Relaxed point defects in BiSc3S6 (P21/m)

Each is one defect in a periodic cell, named by the atoms that it adds and removes. Nearby atoms may have rearranged, and its site needn't be the most stable one. Unless it was free, the lattice is the bulk crystal's, which may come from another functional.

Ru in place of one Sc atom (Bi6RuS36Sc17, charge -3), loosely relaxed in HSE06:
60
Lattice="-10.748 0 -0.0023 3.6584 0 -10.2491 0 -11.4401 0" pbc="T T T"
Sc -3.563 -4.788 -10.202
Sc -3.499 -0.979 -10.194
S 2.104 -4.63 -9.977
S 2.151 -0.995 -9.947
S -2.281 -10.516 -9.075
S -2.337 -6.719 -9.146
S -2.278 -2.893 -9.122
Bi -7.557 -7.069 -8.431
Bi -7.508 -2.755 -8.302
Bi -7.265 -10.009 -7.95
S -4.759 -8.634 -7.884
S -4.856 -4.783 -7.912
S -4.845 -1.007 -7.934
S 0.684 -10.449 -7.685
S 0.553 -6.737 -7.689
S 0.575 -2.853 -7.685
Sc -3.525 -2.882 -6.852
Sc -3.512 -6.656 -6.82
Sc -3.558 -10.556 -6.746
Sc 0.483 -8.613 -5.97
Sc 0.504 -4.784 -5.983
Sc 0.546 -0.947 -5.951
S -7.712 -4.792 -5.947
S -7.701 -0.958 -5.858
S -2.117 -8.623 -5.684
S -2.112 -4.777 -5.739
S -2.1 -0.969 -5.709
S -7.695 -8.833 -5.644
S -4.925 -6.692 -4.599
S -4.932 -2.84 -4.607
S -4.985 -10.509 -4.515
S 0.685 -6.698 -4.257
Sc -7.493 -6.66 -4.217
S 0.652 -2.882 -4.234
Sc -7.529 -2.846 -4.215
Ru -7.558 -10.606 -4.109
S 0.84 -10.544 -4.143
Sc -3.537 -8.618 -3.491
Sc -3.561 -4.737 -3.498
Sc -3.538 -0.933 -3.492
S -7.684 -8.737 -2.584
S -2.199 -6.579 -2.498
S -7.733 -4.808 -2.494
S -2.164 -2.862 -2.456
S -7.707 -0.954 -2.477
S -2.138 -10.506 -2.394
Bi 0.423 -8.633 -2.049
Bi 0.161 -4.764 -1.864
Bi 0.359 -0.937 -1.91
S -4.804 -8.605 -1.246
S -4.786 -4.714 -1.24
S -4.728 -0.914 -1.207
S -9.388 -10.443 -0.266
S -9.354 -6.74 -0.334
S -9.349 -2.891 -0.285
Sc -3.558 -6.653 -0.158
Sc -3.466 -10.45 -0.054
Sc -3.444 -2.819 -0.126
Sc -7.189 -8.674 -0.018
S -1.764 -8.406 -0.026

Ru in place of one Sc atom (Bi6RuS36Sc17, charge -2, atomic moments summing to 0.7 μB), loosely relaxed in HSE06:
60
Lattice="-10.748 0 -0.0023 3.6584 0 -10.2491 0 -11.4401 0" pbc="T T T"
Sc -3.554 -4.794 -10.2
Sc -3.53 -0.974 -10.218
S 2.03 -8.497 -10.133
S 2.2 -4.721 -9.933
S 2.173 -0.985 -9.934
S -2.321 -10.519 -9.077
S -2.341 -6.728 -9.122
S -2.31 -2.882 -9.11
Bi -7.482 -6.892 -8.348
Bi -7.469 -2.747 -8.287
Bi -7.391 -10.148 -8.097
S -4.853 -8.623 -7.908
S -4.889 -4.787 -7.919
S -4.898 -0.987 -7.939
S 0.614 -10.455 -7.692
S 0.585 -6.715 -7.697
S 0.585 -2.862 -7.694
Sc -3.597 -10.545 -6.753
Sc -3.544 -6.669 -6.819
Sc -3.554 -2.872 -6.837
Sc 0.451 -8.604 -5.964
S -7.724 -4.791 -5.963
Sc 0.48 -4.775 -5.983
Sc 0.508 -0.944 -5.969
S -7.722 -0.918 -5.914
S -7.735 -8.757 -5.778
S -2.151 -8.623 -5.704
S -2.137 -4.78 -5.732
S -2.128 -0.966 -5.71
S -4.925 -6.696 -4.572
S -4.925 -2.863 -4.575
S -5.002 -10.505 -4.513
S 0.672 -6.689 -4.251
Ru -7.571 -10.553 -4.176
S 0.824 -10.522 -4.175
Sc -7.499 -6.677 -4.222
S 0.66 -2.864 -4.245
Sc -7.514 -2.816 -4.236
Sc -3.543 -8.63 -3.481
Sc -3.538 -4.767 -3.462
Sc -3.545 -0.936 -3.486
S -7.687 -8.72 -2.6
S -7.709 -4.786 -2.512
S -7.705 -0.898 -2.535
S -2.143 -10.51 -2.377
S -2.187 -6.642 -2.415
S -2.161 -2.878 -2.401
Bi 0.413 -8.64 -2.053
Bi 0.232 -4.761 -1.89
Bi 0.364 -0.925 -1.945
S -4.781 -8.606 -1.215
S -4.756 -4.751 -1.19
S -4.736 -0.949 -1.191
S -9.379 -10.453 -0.277
S -9.337 -6.722 -0.334
S -9.334 -2.868 -0.305
Sc -3.498 -10.479 -0.058
Sc -3.535 -6.687 -0.105
Sc -3.458 -2.839 -0.089
Sc -7.203 -8.664 -0.012

Mo in place of one Bi atom (Bi5MoS36Sc18, charge +3), loosely relaxed in r2SCAN:
60
Lattice="-10.748 0 -0.0023 3.6584 0 -10.2491 0 -11.4401 0" pbc="T T T"
Sc 0.015 -6.542 -10.248
Sc -3.632 -4.699 -10.204
Sc -3.583 -0.876 -10.234
Sc -3.52 -8.51 -10.142
S 2.207 -4.823 -9.897
S 2.396 -1.021 -9.862
S 2.47 -8.986 -9.78
S -2.345 -10.46 -9.007
S -2.376 -6.57 -9.031
S -2.471 -2.771 -9.032
Mo -7.449 -11.005 -8.586
Bi -7.27 -6.959 -8.229
Bi -7.267 -3.217 -8.157
S -5.257 -0.704 -8.045
S -4.931 -8.511 -7.881
S -4.965 -4.766 -7.876
S 0.853 -10.47 -7.823
S 0.59 -2.85 -7.79
S 0.607 -6.728 -7.744
Sc -3.636 -10.418 -6.76
Sc -3.552 -6.698 -6.72
Sc -3.538 -2.933 -6.708
S -7.773 -0.732 -6.366
Sc 0.425 -4.811 -6.063
Sc 0.355 -0.915 -6.139
S -7.723 -8.531 -5.955
Sc 0.446 -8.534 -5.992
S -7.748 -4.812 -5.974
S -2.232 -0.93 -5.771
S -2.149 -8.598 -5.687
S -2.152 -4.749 -5.667
S -4.912 -10.47 -4.487
S -4.908 -6.676 -4.475
S -4.92 -2.84 -4.524
S 0.728 -2.765 -4.382
S 0.671 -10.525 -4.32
Sc -7.473 -10.435 -4.344
S 0.646 -6.665 -4.269
Sc -7.456 -2.993 -4.199
Sc -7.507 -6.731 -4.15
Sc -3.491 -8.579 -3.41
Sc -3.517 -4.772 -3.411
Sc -3.484 -0.926 -3.427
S -7.6 -0.944 -2.621
S -7.688 -8.679 -2.478
S -7.722 -4.772 -2.526
S -2.129 -10.485 -2.273
S -2.142 -2.849 -2.299
S -2.145 -6.679 -2.211
Bi 0.526 -1.044 -2.239
Bi 0.318 -8.662 -1.934
Bi 0.138 -4.833 -1.88
S -4.839 -4.717 -1.194
S -4.75 -8.491 -1.133
S -4.717 -0.914 -1.132
S -9.352 -6.692 -0.311
S -9.334 -2.848 -0.341
S -9.382 -10.555 -0.218
Sc -3.623 -2.904 -0.061
Sc -3.587 -10.378 -0.044

Mo in place of one Bi atom (Bi5MoS36Sc18, charge +1, atomic moments summing to 1.8 μB), loosely relaxed in r2SCAN:
60
Lattice="-10.748 0 -0.0023 3.6584 0 -10.2491 0 -11.4401 0" pbc="T T T"
Sc -3.575 -8.679 -10.237
Sc -3.607 -4.86 -10.209
Sc -3.501 -1.03 -10.152
S 2.2 -4.709 -9.954
S 2.299 -8.579 -9.926
S 2.462 -0.618 -9.778
S -2.434 -6.781 -9.061
S -2.361 -2.974 -9.061
S -2.323 -10.528 -9.031
Mo -7.387 -10.108 -8.428
Bi -7.419 -6.489 -8.306
Bi -7.349 -2.64 -8.237
S -5.146 -8.782 -7.981
S -4.966 -4.801 -7.898
S -4.927 -1.031 -7.901
S 0.839 -10.452 -7.797
S 0.551 -6.631 -7.754
S 0.598 -2.799 -7.753
Sc -3.618 -10.561 -6.788
Sc -3.614 -6.673 -6.774
Sc -3.572 -2.895 -6.76
S -7.749 -8.717 -6.201
Sc 0.395 -8.579 -6.081
S -7.755 -4.738 -5.988
Sc 0.418 -4.726 -6.03
S -7.716 -0.975 -5.971
Sc 0.446 -0.948 -6.012
S -2.216 -8.615 -5.777
S -2.178 -4.827 -5.703
S -2.154 -0.983 -5.715
S -4.924 -10.526 -4.512
S -4.937 -6.704 -4.533
S -4.92 -2.882 -4.503
Sc -7.5 -10.513 -4.296
S 0.655 -10.463 -4.31
S 0.679 -6.706 -4.337
Sc -7.506 -6.628 -4.257
S 0.644 -2.835 -4.273
Sc -7.524 -2.832 -4.209
Sc -3.511 -8.619 -3.463
Sc -3.519 -4.785 -3.445
Sc -3.497 -0.978 -3.436
S -7.681 -8.589 -2.59
S -7.695 -4.775 -2.551
S -7.677 -0.89 -2.474
S -2.131 -10.506 -2.351
S -2.145 -6.712 -2.332
S -2.153 -2.874 -2.263
Bi 0.328 -8.518 -2.038
Bi 0.251 -4.713 -1.939
Bi 0.331 -0.882 -1.911
S -4.738 -8.628 -1.177
S -4.796 -4.859 -1.192
S -4.7 -0.997 -1.126
S -9.34 -6.654 -0.328
S -9.333 -2.858 -0.312
S -9.401 -10.403 -0.195
Sc -3.476 -10.507 -0.053
Sc -3.55 -6.712 -0.062
Sc -3.628 -2.987 -0.034

Mo in place of one Bi atom (Bi5MoS36Sc18, charge -1, atomic moments summing to 1.7 μB), loosely relaxed in r2SCAN:
60
Lattice="-10.748 0 -0.0023 3.6584 0 -10.2491 0 -11.4401 0" pbc="T T T"
Sc -3.561 -4.695 -10.182
Sc -3.583 -0.873 -10.207
Sc -3.486 -8.477 -10.144
S 2.097 -0.95 -10.072
S 2.108 -8.465 -9.985
S 2.165 -4.822 -9.981
S -2.315 -10.442 -9.052
S -2.294 -6.576 -9.077
S -2.376 -2.76 -9.08
Mo -7.36 -11.412 -8.268
Bi -7.443 -6.82 -8.283
Bi -7.381 -2.846 -8.262
S -4.896 -8.495 -7.907
S -4.891 -4.734 -7.886
S -4.989 -0.841 -7.883
S 0.927 -10.575 -7.789
S 0.571 -6.7 -7.7
S 0.59 -2.881 -7.726
Sc -3.574 -10.369 -6.789
Sc -3.542 -6.629 -6.8
Sc -3.569 -2.842 -6.782
Sc 0.511 -8.605 -6.007
Sc 0.459 -4.791 -5.983
S -7.705 -0.904 -5.957
Sc 0.437 -0.949 -6.043
S -7.687 -8.561 -5.935
S -7.724 -4.808 -5.909
S -2.17 -0.896 -5.755
S -2.114 -8.544 -5.725
S -2.146 -4.708 -5.709
S -4.942 -2.802 -4.555
S -4.929 -10.442 -4.538
S -4.934 -6.64 -4.55
S 0.652 -10.502 -4.289
S 0.649 -6.702 -4.254
S 0.667 -2.841 -4.291
Sc -7.518 -10.424 -4.214
Sc -7.536 -6.708 -4.173
Sc -7.523 -2.903 -4.223
Sc -3.528 -8.525 -3.479
Sc -3.546 -4.728 -3.473
Sc -3.523 -0.907 -3.475
S -7.697 -4.759 -2.488
S -7.714 -0.923 -2.51
S -2.142 -10.426 -2.4
S -7.728 -8.64 -2.418
S -2.158 -6.615 -2.448
S -2.164 -2.827 -2.394
Bi 0.282 -0.966 -1.976
Bi 0.227 -4.807 -1.903
Bi 0.171 -8.632 -1.811
S -4.731 -8.54 -1.19
S -4.756 -4.706 -1.198
S -4.746 -0.891 -1.199
S -9.347 -6.67 -0.28
S -9.363 -2.841 -0.293
S -9.589 -10.583 -0.103
Sc -3.439 -10.448 -0.062
Sc -3.47 -6.631 -0.091
Sc -3.514 -2.821 -0.076

Mo in place of one Bi atom (Bi5MoS36Sc18, charge -3), loosely relaxed in r2SCAN:
60
Lattice="-10.748 0 -0.0023 3.6584 0 -10.2491 0 -11.4401 0" pbc="T T T"
Sc -3.574 -8.587 -10.239
Sc -3.511 -4.782 -10.226
Sc -3.567 -0.976 -10.24
S 2.251 -4.767 -9.996
S 2.229 -8.751 -9.679
S 2.241 -0.786 -9.684
S -2.434 -10.499 -9.137
S -2.311 -6.689 -9.098
S -2.308 -2.87 -9.098
Bi -7.412 -6.682 -8.351
Bi -7.387 -2.821 -8.351
S -4.899 -8.544 -7.906
S -4.869 -4.772 -7.918
S -4.9 -1.01 -7.909
S 0.151 -10.481 -7.745
Mo 2.508 -10.478 -7.677
S 0.593 -6.636 -7.719
S 0.604 -2.886 -7.718
Sc -3.613 -10.49 -6.813
Sc -3.545 -6.71 -6.807
Sc -3.541 -2.838 -6.804
Sc 0.502 -8.677 -6.097
S -7.714 -8.613 -6.14
S -7.713 -0.91 -6.145
Sc 0.501 -0.842 -6.101
S -7.719 -4.762 -6.005
Sc 0.45 -4.757 -6.003
S -2.16 -8.597 -5.703
S -2.132 -4.775 -5.692
S -2.159 -0.95 -5.703
Sc -7.551 -10.485 -4.457
S -4.922 -10.49 -4.533
S -4.91 -6.671 -4.533
S -4.909 -2.867 -4.532
Sc -7.532 -6.769 -4.353
Sc -7.538 -2.758 -4.353
S 0.672 -6.685 -4.276
S 0.664 -2.842 -4.275
S 0.653 -10.484 -4.231
Sc -3.488 -8.586 -3.465
Sc -3.485 -0.959 -3.465
Sc -3.485 -4.77 -3.44
S -7.676 -8.603 -2.578
S -7.629 -4.763 -2.591
S -7.673 -0.918 -2.578
S -2.135 -10.49 -2.33
S -2.142 -6.706 -2.318
S -2.14 -2.843 -2.319
Bi 0.448 -4.763 -2.118
Bi 0.382 -8.658 -1.893
Bi 0.389 -0.858 -1.897
S -4.739 -8.584 -1.186
S -4.711 -4.771 -1.165
S -4.735 -0.956 -1.186
S -9.285 -6.671 -0.332
S -9.281 -2.863 -0.341
S -9.299 -10.484 -0.241
Sc -3.512 -10.487 -0.015
Sc -3.5 -6.709 -0.03
Sc -3.499 -2.83 -0.028

Mo in place of one Bi atom (Bi5MoS36Sc18, charge -2, atomic moments summing to 0.9 μB), loosely relaxed in r2SCAN:
60
Lattice="-10.748 0 -0.0023 3.6584 0 -10.2491 0 -11.4401 0" pbc="T T T"
Sc -3.564 -8.607 -10.234
Sc -3.511 -4.788 -10.223
Sc -3.544 -0.973 -10.23
S 2.243 -4.78 -9.984
S 2.252 -8.76 -9.7
S 2.268 -0.791 -9.707
S -2.402 -10.506 -9.114
S -2.317 -6.699 -9.099
S -2.309 -2.879 -9.097
Bi -7.389 -6.709 -8.345
Bi -7.375 -2.831 -8.347
S -4.909 -8.553 -7.907
S -4.878 -4.775 -7.921
S -4.904 -1.019 -7.92
Mo 2.572 -10.531 -7.798
S 0.224 -10.42 -7.726
S 0.586 -6.635 -7.713
S 0.6 -2.873 -7.725
Sc -3.63 -10.515 -6.821
Sc -3.557 -6.701 -6.819
Sc -3.539 -2.843 -6.802
S -7.778 -8.634 -6.151
S -7.711 -0.918 -6.138
Sc 0.495 -0.851 -6.097
Sc 0.399 -8.569 -6.017
S -7.72 -4.761 -6.004
Sc 0.444 -4.737 -6.009
S -2.176 -8.602 -5.709
S -2.137 -4.78 -5.697
S -2.155 -0.949 -5.708
S -4.924 -10.497 -4.534
S -4.922 -6.681 -4.541
S -4.91 -2.87 -4.532
Sc -7.534 -10.485 -4.44
S 0.661 -10.475 -4.261
Sc -7.512 -6.692 -4.297
S 0.671 -6.676 -4.273
Sc -7.537 -2.788 -4.342
S 0.662 -2.83 -4.275
Sc -3.496 -8.594 -3.453
Sc -3.482 -0.965 -3.467
Sc -3.489 -4.772 -3.448
S -7.675 -8.587 -2.585
S -7.651 -4.755 -2.579
S -7.657 -0.921 -2.576
S -2.13 -10.488 -2.347
S -2.142 -6.709 -2.32
S -2.135 -2.855 -2.314
Bi 0.367 -4.737 -2.062
Bi 0.383 -8.659 -1.87
Bi 0.426 -0.853 -1.928
S -4.74 -8.589 -1.187
S -4.722 -4.784 -1.176
S -4.714 -0.953 -1.177
S -9.297 -6.669 -0.33
S -9.297 -2.864 -0.344
S -9.281 -10.488 -0.241
Sc -3.482 -10.47 -0.036
Sc -3.51 -6.709 -0.031
Sc -3.513 -2.859 -0.035

Mo in place of one Bi atom (Bi5MoS36Sc18, atomic moments summing to 2.6 μB), loosely relaxed in r2SCAN:
60
Lattice="-10.748 0 -0.0023 3.6584 0 -10.2491 0 -11.4401 0" pbc="T T T"
Sc -3.552 -8.586 -10.216
Sc -3.519 -4.777 -10.218
Sc -3.553 -0.968 -10.212
S 2.254 -4.771 -9.936
S 2.252 -8.704 -9.823
S 2.263 -0.835 -9.82
S -2.373 -10.495 -9.093
S -2.321 -6.679 -9.094
S -2.32 -2.871 -9.093
Bi -7.31 -6.735 -8.313
Bi -7.31 -2.798 -8.314
Mo 2.782 -10.485 -8.103
S -4.912 -8.535 -7.917
S -4.913 -4.768 -7.929
S -4.913 -1.004 -7.917
S 0.419 -10.484 -7.729
S 0.604 -6.663 -7.72
S 0.606 -2.869 -7.72
Sc -3.643 -10.488 -6.82
Sc -3.544 -6.679 -6.813
Sc -3.543 -2.857 -6.811
S -7.772 -8.713 -6.152
S -7.77 -0.823 -6.151
Sc 0.386 -8.536 -5.993
S -7.708 -4.767 -6.001
Sc 0.444 -4.766 -6.02
Sc 0.384 -0.994 -5.996
S -2.174 -8.6 -5.722
S -2.138 -4.769 -5.695
S -2.175 -0.936 -5.721
S -4.926 -10.484 -4.526
S -4.922 -6.683 -4.548
S -4.919 -2.848 -4.546
Sc -7.505 -10.49 -4.298
S 0.663 -10.488 -4.284
S 0.687 -6.683 -4.279
Sc -7.495 -6.641 -4.251
Sc -7.499 -2.902 -4.253
S 0.685 -2.849 -4.281
Sc -3.498 -8.58 -3.461
Sc -3.511 -4.764 -3.461
Sc -3.498 -0.95 -3.46
S -7.669 -8.583 -2.576
S -7.662 -4.769 -2.558
S -7.666 -0.953 -2.575
S -2.141 -10.484 -2.347
S -2.132 -6.677 -2.323
S -2.131 -2.856 -2.326
Bi 0.357 -8.661 -1.904
Bi 0.211 -4.773 -1.949
Bi 0.366 -0.882 -1.903
S -4.735 -8.559 -1.19
S -4.722 -4.762 -1.176
S -4.733 -0.962 -1.188
S -9.315 -6.677 -0.334
S -9.316 -2.862 -0.338
S -9.327 -10.487 -0.216
Sc -3.55 -10.477 -0.086
Sc -3.515 -6.665 -0.03
Sc -3.515 -2.856 -0.031

Mo in place of one Bi atom (Bi5MoS36Sc18, charge +2, atomic moments summing to 0.9 μB), loosely relaxed in r2SCAN:
60
Lattice="-10.748 0 -0.0023 3.6584 0 -10.2491 0 -11.4401 0" pbc="T T T"
Sc -3.586 -8.694 -10.241
Sc -3.608 -4.886 -10.216
Sc -3.498 -1.078 -10.143
S 2.289 -8.6 -9.957
S 2.21 -4.72 -9.927
S 2.487 -0.583 -9.754
S -2.349 -10.55 -9.031
S -2.445 -6.804 -9.046
S -2.36 -3.013 -9.038
Mo -7.46 -10.023 -8.542
Bi -7.299 -6.379 -8.23
Bi -7.304 -2.604 -8.213
S -5.203 -8.825 -8.02
S -4.966 -4.808 -7.894
S -4.919 -1.054 -7.898
S 0.809 -10.455 -7.818
S 0.589 -6.641 -7.771
S 0.61 -2.791 -7.753
Sc -3.638 -10.571 -6.779
Sc -3.561 -6.648 -6.737
Sc -3.558 -2.876 -6.733
S -7.763 -8.782 -6.309
Sc 0.382 -8.58 -6.117
Sc 0.421 -4.72 -6.053
S -7.749 -4.725 -5.995
S -7.72 -0.985 -5.964
Sc 0.445 -0.958 -6.009
S -2.224 -8.628 -5.778
S -2.163 -4.816 -5.682
S -2.156 -0.973 -5.697
S -4.918 -10.532 -4.499
S -4.937 -6.713 -4.539
S -4.919 -2.881 -4.489
S 0.707 -6.72 -4.363
Sc -7.486 -10.517 -4.324
S 0.662 -10.449 -4.314
S 0.64 -2.839 -4.274
Sc -7.484 -6.577 -4.218
Sc -7.526 -2.811 -4.187
Sc -3.503 -8.621 -3.447
Sc -3.523 -4.789 -3.427
Sc -3.495 -0.982 -3.421
S -7.658 -8.58 -2.614
S -7.706 -4.759 -2.544
S -7.678 -0.866 -2.472
S -2.132 -10.505 -2.298
S -2.15 -6.714 -2.323
S -2.155 -2.884 -2.241
Bi 0.404 -8.49 -2.129
Bi 0.191 -4.692 -1.904
Bi 0.345 -0.861 -1.931
S -4.755 -8.635 -1.175
S -4.812 -4.873 -1.188
S -4.718 -1.038 -1.121
S -9.339 -6.659 -0.334
S -9.341 -2.851 -0.312
S -9.409 -10.385 -0.22
Sc -3.579 -6.713 -0.052
Sc -3.555 -10.541 -0.041
Sc -3.634 -3.015 -0.017

Mo in place of one Bi atom (Bi5MoS36Sc18, charge +3), loosely relaxed in HSE06:
60
Lattice="-10.748 0 -0.0023 3.6584 0 -10.2491 0 -11.4401 0" pbc="T T T"
Sc 0.008 -6.538 -10.249
Sc -3.64 -4.691 -10.208
Sc -3.591 -0.87 -10.224
Sc -3.526 -8.504 -10.14
S 2.217 -4.826 -9.892
S 2.5 -9.012 -9.771
S 2.426 -1.006 -9.836
S -2.352 -10.451 -9.014
S -2.385 -6.558 -9.037
S -2.477 -2.768 -9.036
Mo -7.438 -11.013 -8.595
Bi -7.28 -7 -8.229
Bi -7.267 -3.258 -8.148
S -5.267 -0.691 -8.057
S -4.931 -8.498 -7.891
S -4.968 -4.762 -7.893
S 0.889 -10.472 -7.838
S 0.614 -2.854 -7.798
S 0.621 -6.729 -7.75
Sc -3.64 -10.408 -6.759
Sc -3.549 -6.689 -6.72
Sc -3.543 -2.925 -6.71
S -7.762 -0.718 -6.395
Sc 0.372 -0.91 -6.155
Sc 0.422 -4.814 -6.065
S -7.725 -8.527 -5.954
Sc 0.451 -8.533 -5.994
S -7.753 -4.816 -5.973
S -2.237 -0.925 -5.773
S -2.153 -8.59 -5.687
S -2.157 -4.745 -5.667
S -4.909 -10.465 -4.484
S -4.905 -6.672 -4.476
S -4.914 -2.839 -4.519
Sc -7.477 -10.441 -4.358
S 0.742 -2.754 -4.387
S 0.677 -10.529 -4.327
S 0.65 -6.665 -4.27
Sc -7.449 -3.002 -4.197
Sc -7.513 -6.739 -4.143
Sc -3.489 -8.575 -3.406
Sc -3.514 -4.768 -3.404
Sc -3.485 -0.923 -3.416
S -7.604 -0.947 -2.621
S -7.708 -8.693 -2.474
S -7.737 -4.78 -2.527
S -2.138 -10.481 -2.253
S -2.147 -2.844 -2.28
Bi 0.547 -1.059 -2.255
S -2.147 -6.673 -2.191
Bi 0.33 -8.671 -1.934
Bi 0.139 -4.839 -1.862
S -4.846 -4.717 -1.194
S -4.761 -8.479 -1.132
S -4.718 -0.913 -1.117
S -9.372 -6.699 -0.316
S -9.353 -2.847 -0.347
S -9.399 -10.556 -0.207
Sc -3.632 -2.915 -0.065
Sc -3.598 -10.365 -0.047

Mo in place of one Bi atom (Bi5MoS36Sc18, charge +2, atomic moments summing to 0.9 μB), relaxed in HSE06:
60
Lattice="-10.748 0 -0.0023 3.6584 0 -10.2491 0 -11.4401 0" pbc="T T T"
Sc -3.591 -8.702 -10.233
Sc -3.613 -4.893 -10.216
Sc -3.504 -1.075 -10.145
S 2.31 -8.61 -9.947
S 2.221 -4.719 -9.923
S 2.517 -0.557 -9.742
S -2.351 -10.554 -9.035
S -2.451 -6.811 -9.049
S -2.369 -3.016 -9.046
Mo -7.461 -10.005 -8.551
Bi -7.303 -6.346 -8.229
Bi -7.314 -2.574 -8.212
S -5.218 -8.838 -8.035
S -4.969 -4.81 -7.911
S -4.921 -1.06 -7.912
S 0.846 -10.452 -7.824
S 0.609 -6.642 -7.776
S 0.625 -2.796 -7.758
Sc -3.642 -10.577 -6.779
Sc -3.581 -6.663 -6.746
Sc -3.557 -2.88 -6.735
S -7.757 -8.795 -6.333
Sc 0.392 -8.584 -6.122
Sc 0.42 -4.724 -6.053
S -7.753 -4.727 -5.992
S -7.722 -0.99 -5.965
Sc 0.449 -0.959 -6.014
S -2.231 -8.631 -5.78
S -2.173 -4.825 -5.691
S -2.16 -0.975 -5.696
S -4.917 -10.531 -4.495
S -4.93 -6.715 -4.53
S -4.913 -2.88 -4.487
S 0.719 -6.73 -4.363
Sc -7.494 -10.512 -4.334
S 0.665 -10.451 -4.317
S 0.643 -2.841 -4.277
Sc -7.479 -6.575 -4.222
Sc -7.528 -2.814 -4.183
Sc -3.499 -8.624 -3.436
Sc -3.518 -4.791 -3.421
Sc -3.492 -0.979 -3.412
S -7.666 -8.58 -2.611
S -7.72 -4.76 -2.543
S -7.694 -0.86 -2.472
S -2.134 -10.505 -2.277
S -2.151 -6.716 -2.307
S -2.156 -2.886 -2.221
Bi 0.426 -8.476 -2.135
Bi 0.196 -4.682 -1.891
Bi 0.361 -0.856 -1.932
S -4.757 -8.639 -1.163
S -4.815 -4.876 -1.184
S -4.725 -1.039 -1.115
S -9.357 -6.657 -0.338
S -9.36 -2.845 -0.316
S -9.431 -10.379 -0.214
Sc -3.58 -6.712 -0.057
Sc -3.553 -10.545 -0.04
Sc -3.641 -3.016 -0.018

Mo in place of one Bi atom (Bi5MoS36Sc18, charge +1, atomic moments summing to 1.8 μB), relaxed in HSE06:
60
Lattice="-10.748 0 -0.0023 3.6584 0 -10.2491 0 -11.4401 0" pbc="T T T"
Sc -3.579 -8.689 -10.229
Sc -3.609 -4.873 -10.206
Sc -3.502 -1.036 -10.154
S 2.212 -4.707 -9.955
S 2.316 -8.577 -9.917
S 2.489 -0.596 -9.76
S -2.436 -6.792 -9.062
S -2.363 -2.979 -9.069
S -2.322 -10.535 -9.038
Mo -7.382 -10.095 -8.427
Bi -7.442 -6.473 -8.314
Bi -7.363 -2.626 -8.238
S -5.155 -8.793 -7.994
S -4.969 -4.804 -7.916
S -4.935 -1.03 -7.923
S 0.878 -10.445 -7.802
S 0.567 -6.63 -7.756
S 0.614 -2.802 -7.756
Sc -3.62 -10.569 -6.792
Sc -3.629 -6.679 -6.779
Sc -3.579 -2.898 -6.768
S -7.743 -8.725 -6.218
Sc 0.409 -8.579 -6.079
S -7.757 -4.742 -5.989
Sc 0.422 -4.728 -6.025
S -7.714 -0.972 -5.981
Sc 0.453 -0.942 -6.016
S -2.219 -8.618 -5.782
S -2.184 -4.828 -5.709
S -2.157 -0.987 -5.717
S -4.922 -10.526 -4.513
S -4.934 -6.707 -4.524
S -4.917 -2.883 -4.502
Sc -7.508 -10.505 -4.301
S 0.657 -10.463 -4.31
S 0.68 -6.71 -4.331
Sc -7.511 -6.637 -4.266
S 0.646 -2.831 -4.276
Sc -7.529 -2.837 -4.212
Sc -3.506 -8.623 -3.455
Sc -3.512 -4.788 -3.437
Sc -3.495 -0.977 -3.43
S -7.699 -8.59 -2.581
S -7.71 -4.781 -2.55
S -7.694 -0.887 -2.476
S -2.131 -10.51 -2.336
S -2.145 -6.718 -2.318
S -2.152 -2.873 -2.25
Bi 0.334 -8.505 -2.023
Bi 0.264 -4.701 -1.931
Bi 0.345 -0.876 -1.907
S -4.742 -8.63 -1.171
S -4.794 -4.864 -1.185
S -4.704 -0.992 -1.12
S -9.359 -6.65 -0.331
S -9.352 -2.854 -0.315
S -9.426 -10.399 -0.184
Sc -3.468 -10.501 -0.056
Sc -3.544 -6.715 -0.064
Sc -3.627 -2.983 -0.039

Mo in place of one Bi atom (Bi5MoS36Sc18, atomic moments summing to 2.7 μB), relaxed in HSE06:
60
Lattice="-10.748 0 -0.0023 3.6584 0 -10.2491 0 -11.4401 0" pbc="T T T"
Sc -3.557 -8.598 -10.214
Sc -3.525 -4.779 -10.221
Sc -3.557 -0.962 -10.208
S 2.273 -4.769 -9.924
S 2.282 -8.712 -9.801
S 2.29 -0.829 -9.8
S -2.368 -10.496 -9.089
S -2.321 -6.685 -9.103
S -2.321 -2.867 -9.101
Bi -7.325 -6.735 -8.323
Bi -7.323 -2.794 -8.319
Mo 2.78 -10.487 -8.087
S -4.917 -4.771 -7.95
S -4.922 -8.538 -7.936
S -4.918 -1 -7.933
S 0.44 -10.485 -7.73
S 0.622 -6.67 -7.724
S 0.624 -2.859 -7.725
Sc -3.647 -10.486 -6.824
Sc -3.555 -6.676 -6.821
Sc -3.556 -2.862 -6.817
S -7.774 -8.714 -6.171
S -7.769 -0.822 -6.17
Sc 0.395 -8.545 -5.995
S -7.712 -4.769 -6.001
Sc 0.449 -4.763 -6.02
Sc 0.397 -0.984 -5.993
S -2.175 -8.6 -5.731
S -2.146 -4.77 -5.701
S -2.175 -0.936 -5.733
S -4.917 -10.488 -4.522
S -4.915 -6.68 -4.54
S -4.917 -2.851 -4.538
Sc -7.511 -10.492 -4.313
S 0.661 -10.485 -4.27
Sc -7.504 -6.655 -4.268
S 0.68 -6.684 -4.281
Sc -7.513 -2.886 -4.274
S 0.674 -2.847 -4.281
Sc -3.489 -8.58 -3.454
Sc -3.487 -0.954 -3.453
Sc -3.503 -4.764 -3.449
S -7.688 -8.59 -2.573
S -7.679 -4.768 -2.57
S -7.686 -0.948 -2.569
S -2.14 -10.485 -2.326
S -2.127 -6.673 -2.308
S -2.126 -2.86 -2.309
Bi 0.368 -8.653 -1.899
Bi 0.217 -4.771 -1.938
Bi 0.375 -0.89 -1.899
S -4.737 -8.563 -1.183
S -4.718 -4.761 -1.161
S -4.735 -0.956 -1.182
S -9.333 -6.678 -0.336
S -9.335 -2.859 -0.335
S -9.357 -10.488 -0.205
Sc -3.541 -10.475 -0.084
Sc -3.504 -6.672 -0.037
Sc -3.506 -2.844 -0.037
